Relaxed structures from a DFT study of the aqueous equilibrium [In(C2O4)(H2O)4]⁺ + C2O4²⁻ ⇌ [In(C2O4)2(H2O)2]⁻ + 2 H2O; ligand, in any protonation state: oxalate

They can include metastable forms and fragments. Learned potentials proposed many of the starting structures.

A dissolved species (4 C, 4 H, 1 In and 10 O atoms, charge -1, singlet), relaxed in B3LYP-D4 in a continuum of water:
19
pbc="F F F"
In -0.087 0.046 -0.116
O 1.686 0.538 -1.238
C 2.58 -0.388 -1.3
O 3.657 -0.287 -1.885
C 2.232 -1.734 -0.562
O 1.088 -1.771 0.026
O 3.046 -2.657 -0.587
O -1.778 -0.495 1.108
C -1.738 -0.083 2.328
O -2.609 -0.293 3.17
C -0.465 0.751 2.732
O 0.405 0.933 1.802
O -0.369 1.176 3.883
O -0.9 2.038 -0.756
O -1.216 -0.86 -1.83
H -1.756 2.256 -0.348
H -1.033 2.128 -1.716
H -2.041 -0.395 -2.054
H -0.704 -0.903 -2.657

A dissolved species (4 C, 6 H, 1 In and 11 O atoms, charge -1, singlet), relaxed in B3LYP-D4 in a continuum of water:
22
pbc="F F F"
In 0.116 -0.354 0.39
O 2.113 0.409 3.951
C 1.353 0.245 2.999
O 1.706 -0.191 1.84
C -0.176 0.58 3.171
O -0.913 0.393 2.133
O -0.579 0.994 4.257
O -2.064 1.545 -2.263
C -1.024 2.232 -2.505
O -0.955 3.28 -3.172
C 0.263 1.629 -1.904
O 0.286 1.555 -0.616
O 1.135 1.166 -2.655
O 1.558 -1.076 -1.154
O -0.235 -2.501 0.922
O -1.761 -0.549 -0.744
H 1.63 -0.362 -1.84
H 1.283 -1.883 -1.623
H -0.551 -3.059 0.19
H 0.549 -2.951 1.281
H -1.919 0.249 -1.364
H -1.814 -1.349 -1.293

A dissolved species (4 C, 4 H, 1 In and 10 O atoms, charge -1, singlet), relaxed in B3LYP-D4 in a continuum of water:
19
pbc="F F F"
In 0.048 -0.014 -0.128
O -1.389 1.388 0.69
C -2.623 1.057 0.545
O -3.584 1.717 0.936
C -2.886 -0.307 -0.198
O -1.838 -0.954 -0.578
O -4.044 -0.679 -0.375
O 0.583 -1.062 1.694
C 1.683 -0.683 2.242
O 2.154 -1.149 3.279
C 2.461 0.466 1.499
O 1.91 0.916 0.424
O 3.525 0.869 1.964
O 1.008 -1.667 -1.313
O 0.118 1.233 -1.993
H 0.742 -1.692 -2.249
H 1.98 -1.63 -1.316
H 0.846 1.012 -2.6
H -0.695 1.179 -2.524

A dissolved species (4 C, 6 H, 1 In and 11 O atoms, charge -1, singlet), relaxed in B3LYP-D4 in a continuum of water:
22
pbc="F F F"
In 0.258 -0.383 -0.109
O 1.868 -3.697 1.786
C 1.564 -2.619 1.279
O 0.471 -2.39 0.636
C 2.563 -1.407 1.401
O 2.189 -0.307 0.844
O 3.623 -1.566 2.004
O -1.325 2.915 1.405
C -1.334 3.327 0.205
O -1.528 4.491 -0.193
C -1.106 2.2 -0.822
O 0.061 1.643 -0.769
O -2.04 1.823 -1.543
O 1.276 -0.861 -2.058
O -0.78 0.355 1.723
O -1.706 -0.871 -1.062
H 0.819 -0.517 -2.845
H -2.027 -0.028 -1.468
H -1.6 -0.12 1.938
H -1.021 1.34 1.656
H -1.634 -1.517 -1.786
H 1.41 -1.811 -2.223

A dissolved species (4 C, 8 H, 1 In and 12 O atoms, charge -1, singlet), relaxed in B3LYP-D4 in a continuum of water:
25
pbc="F F F"
In -0.302 0.124 -0.04
O 1.883 1.72 2.827
C 1.561 0.695 3.503
O 2.061 0.312 4.576
C 0.392 -0.096 2.882
O 0.644 -0.629 1.732
O -0.718 -0.094 3.434
O 0.607 -2.848 -2.464
C 1.36 -2.012 -3.051
O 2.231 -2.252 -3.907
C 1.087 -0.553 -2.632
O 1.318 -0.29 -1.387
O 0.575 0.237 -3.438
O 0.58 2.061 0.577
O -1.307 1.229 -1.691
O -2.177 0.33 1.146
O -1.023 -1.877 -0.652
H 1.094 1.988 1.454
H -0.068 2.777 0.69
H -2.197 0.904 -1.912
H -0.749 1.085 -2.498
H -2.568 1.221 1.128
H -1.929 0.152 2.089
H -1.929 -1.886 -1.001
H -0.427 -2.297 -1.365

A dissolved species (4 C, 6 H, 1 In and 11 O atoms, charge -1, singlet), relaxed in B3LYP-D4 in a continuum of water:
22
pbc="F F F"
In 0.007 -0.004 -0.074
O 1.248 1.73 -0.653
C 2.52 1.608 -0.571
O 3.342 2.483 -0.857
C 3.026 0.215 -0.06
O 2.106 -0.632 0.215
O 4.239 0.012 0.044
O -2.086 -0.512 0.44
C -2.469 -0.162 1.61
O -3.592 -0.359 2.083
C -1.395 0.578 2.49
O -0.247 0.761 1.94
O -1.696 0.938 3.629
O 0.019 -2.251 0.642
O -1.364 1.533 -1.209
O 0.055 -0.934 -2.116
H 0.786 -2.764 0.34
H -0.722 -0.721 -2.662
H -0.938 1.987 -1.954
H 0.116 -1.905 -2.105
H -0.766 -2.76 0.383
H -2.189 1.157 -1.555

A dissolved species (4 C, 6 H, 1 In and 11 O atoms, charge -1, singlet), relaxed in B3LYP-D4 in a continuum of water:
22
pbc="F F F"
In 0.059 0.042 -0.04
O 1.377 1.305 1.209
C 2.306 0.724 1.872
O 3.116 1.289 2.612
C 2.382 -0.831 1.693
O 1.498 -1.334 0.914
O 3.255 -1.469 2.288
O -1.448 0.067 1.521
C -2.675 0.118 1.141
O -3.648 0.115 1.897
C -2.913 0.191 -0.413
O -1.859 0.177 -1.139
O -4.071 0.256 -0.835
O 1.361 -0.088 -1.861
O -0.543 -2.175 -0.603
O -0.123 2.248 -0.814
H 1.564 -1 -2.13
H 0.997 0.348 -2.651
H 0.206 -2.792 -0.638
H -0.996 -2.253 -1.458
H -0.558 2.327 -1.678
H 0.714 2.735 -0.886

A dissolved species with 12 outer waters (4 C, 28 H, 1 In and 22 O atoms, charge -1, singlet), relaxed in B3LYP-D4 in a continuum of water:
55
pbc="F F F"
In 0.229 0.219 -0.401
O -1.583 1.081 0.51
C -2.684 0.52 0.196
O -3.8 0.874 0.598
C -2.569 -0.707 -0.774
O -1.381 -1.064 -1.069
O -3.587 -1.264 -1.204
O 0.737 -0.916 1.409
C 1.643 -0.414 2.148
O 2.05 -0.906 3.21
C 2.28 0.928 1.65
O 1.777 1.408 0.571
O 3.201 1.437 2.29
O 1.499 -1.055 -1.65
O 0.121 1.757 -1.964
H 0.969 -1.454 -2.392
H 2.252 -0.545 -2.076
H 0.984 2.239 -2.016
H -0.053 1.357 -2.872
O 3.431 -2.957 6.09
H 3.696 -2.056 5.8
H 2.687 -3.18 5.489
O -2.54 -2.97 -3.212
H -2.974 -2.408 -2.53
H -3.117 -2.916 -3.99
O -6.41 -1.165 -1.346
H -6.646 -0.495 -0.67
H -5.433 -1.189 -1.296
O -0.415 0.635 -4.284
H 0.178 0.909 -5
H -0.246 -0.332 -4.157
O -0.02 -2.012 -3.687
H 0.39 -2.592 -4.346
H -0.924 -2.387 -3.512
O 4.488 3.647 1.165
H 4.013 2.87 1.538
H 4.886 3.314 0.347
O 3.965 -0.348 5.117
H 4.835 -0.216 4.711
H 3.34 -0.415 4.359
O 1.289 -3.332 4.263
H 1.45 -4.025 3.606
H 1.489 -2.486 3.795
O 2.623 2.752 -1.642
H 2.533 2.501 -0.695
H 2.963 3.659 -1.661
O -3.957 3.073 2.31
H -3.883 2.295 1.711
H -4.883 3.07 2.595
O -6.601 0.776 0.696
H -5.622 0.812 0.656
H -6.891 1.65 0.392
O 3.487 0.362 -2.697
H 3.456 0.379 -3.666
H 3.277 1.283 -2.415

A dissolved species with 12 outer waters (4 C, 30 H, 1 In and 23 O atoms, charge -1, singlet), relaxed in B3LYP-D4 in a continuum of water:
58
pbc="F F F"
In 0.163 0.105 -0.226
O 1.717 1.427 0.784
C 2.54 0.886 1.593
O 3.453 1.476 2.186
C 2.333 -0.647 1.806
O 1.349 -1.153 1.182
O 3.116 -1.273 2.538
O -1.194 0.465 1.465
C -2.445 0.558 1.227
O -3.314 0.785 2.079
C -2.872 0.357 -0.267
O -1.936 0.017 -1.059
O -4.054 0.536 -0.592
O 1.531 0.053 -1.939
O -0.254 -2.106 -0.717
O -0.302 2.188 -1.038
H 2.23 -0.664 -1.869
H 1.061 -0.07 -2.808
H 0.52 -2.722 -0.673
H -0.697 -2.242 -1.581
H -0.711 2.177 -1.95
H 0.476 2.792 -1.08
O -1.358 2.12 -3.503
H -0.868 1.354 -3.872
H -2.296 1.818 -3.439
O 1.9 -3.768 -0.514
H 2.214 -3.902 0.421
H 1.853 -4.648 -0.915
O 5.182 0.681 4.143
H 4.535 0.865 3.418
H 5.194 -0.285 4.22
O 3.399 -1.79 -1.627
H 3.822 -2.086 -2.447
H 2.921 -2.582 -1.274
O -1.761 -1.781 -3.052
H -2.102 -1.08 -2.448
H -2.534 -2.24 -3.412
O -6.041 0.619 1.971
H -5.056 0.679 1.907
H -6.34 0.531 1.054
O 0.089 -0.18 -4.19
H -0.586 -0.865 -3.96
H 0.477 -0.443 -5.038
O 4.312 1.831 6.501
H 4.587 1.405 5.653
H 3.351 1.721 6.529
O 1.99 3.689 -0.698
H 2.113 2.942 -0.067
H 2.672 3.561 -1.376
O 2.757 -3.956 2.049
H 3.622 -4.385 2.138
H 2.912 -3.007 2.289
O -4.016 1.303 -3.266
H -4.092 0.954 -2.346
H -4.179 0.536 -3.836
O -7.13 2.855 3.171
H -7.51 2.537 4.003
H -6.742 2.051 2.75
